Relaxed structures: F-43m BP(110) on Pnma LaScO3(100)

3 cells of BP(110) on 1 of LaScO3(100), with [1-1-2] along [001]; the film is strained by +3.1% and +2.3% in the plane and −0.7% along its normal. The learned potential PET-MAD placed the film on the substrate, for up to three pairs of terminations. DFT then relaxed up to 6 Å on each side of the interface, with the rest of the substrate held and the rest of the film rigid, and the same atoms of each slab alone.

The strained slab of F-43m BP(110) alone (42 B and 42 P atoms), relaxed in r2SCAN+rVV10:
84
Lattice="5.6724 0 0 0 8.0829 0 0 0 34.56" pbc="T T F"
P 3.048 1.972 6.86
P 4.94 4.664 6.861
P 1.16 7.36 6.861
B 2.866 0.087 7.306
B 4.755 2.779 7.306
B 0.974 5.475 7.306
P 0.265 1.939 8.52
B 2.11 2.649 8.522
P 2.156 4.634 8.519
B 4.002 5.343 8.522
P 4.048 7.329 8.52
B 0.221 8.037 8.522
P 3.063 1.97 10.114
B 4.941 2.654 10.121
P 4.954 4.663 10.114
B 1.159 5.348 10.122
P 1.172 7.357 10.115
B 3.05 8.043 10.122
P 0.229 1.967 11.708
B 2.113 2.647 11.71
P 2.12 4.661 11.709
B 4.005 5.341 11.71
P 4.011 7.355 11.709
B 0.223 8.036 11.71
P 3.063 1.969 13.303
B 4.944 2.651 13.304
P 4.953 4.663 13.303
B 1.163 5.345 13.304
P 1.172 7.358 13.303
B 3.053 8.039 13.304
P 0.227 1.969 14.893
B 2.108 2.651 14.894
P 2.117 4.663 14.893
B 3.999 5.345 14.894
P 4.008 7.358 14.893
B 0.217 8.039 14.894
P 3.063 1.969 16.483
B 4.944 2.651 16.484
P 4.953 4.663 16.483
B 1.163 5.345 16.484
P 1.172 7.358 16.483
B 3.053 8.039 16.484
P 0.227 1.969 18.073
B 2.108 2.651 18.074
P 2.117 4.663 18.073
B 3.999 5.345 18.074
P 4.008 7.358 18.073
B 0.217 8.039 18.074
P 3.063 1.969 19.663
B 4.944 2.651 19.664
P 4.953 4.663 19.663
B 1.163 5.345 19.664
P 1.172 7.358 19.663
B 3.053 8.039 19.664
P 0.227 1.969 21.253
B 2.108 2.651 21.254
P 2.117 4.663 21.253
B 3.999 5.345 21.254
P 4.008 7.358 21.253
B 0.217 8.039 21.254
P 3.063 1.969 22.843
B 4.944 2.651 22.843
P 4.953 4.663 22.843
B 1.163 5.345 22.843
P 1.172 7.358 22.843
B 3.053 8.039 22.843
P 0.227 1.971 24.434
B 2.107 2.655 24.431
P 2.118 4.666 24.434
B 3.998 5.349 24.431
P 4.008 7.36 24.434
B 0.216 8.043 24.431
P 3.107 1.943 26.03
B 4.955 2.65 26.037
P 4.998 4.638 26.03
B 1.174 5.345 26.037
P 1.216 7.332 26.03
B 3.065 8.039 26.037
B 0.041 0.082 27.257
B 1.932 2.777 27.257
B 3.823 5.471 27.257
P 0.223 1.97 27.702
P 2.114 4.665 27.702
P 4.005 7.359 27.702
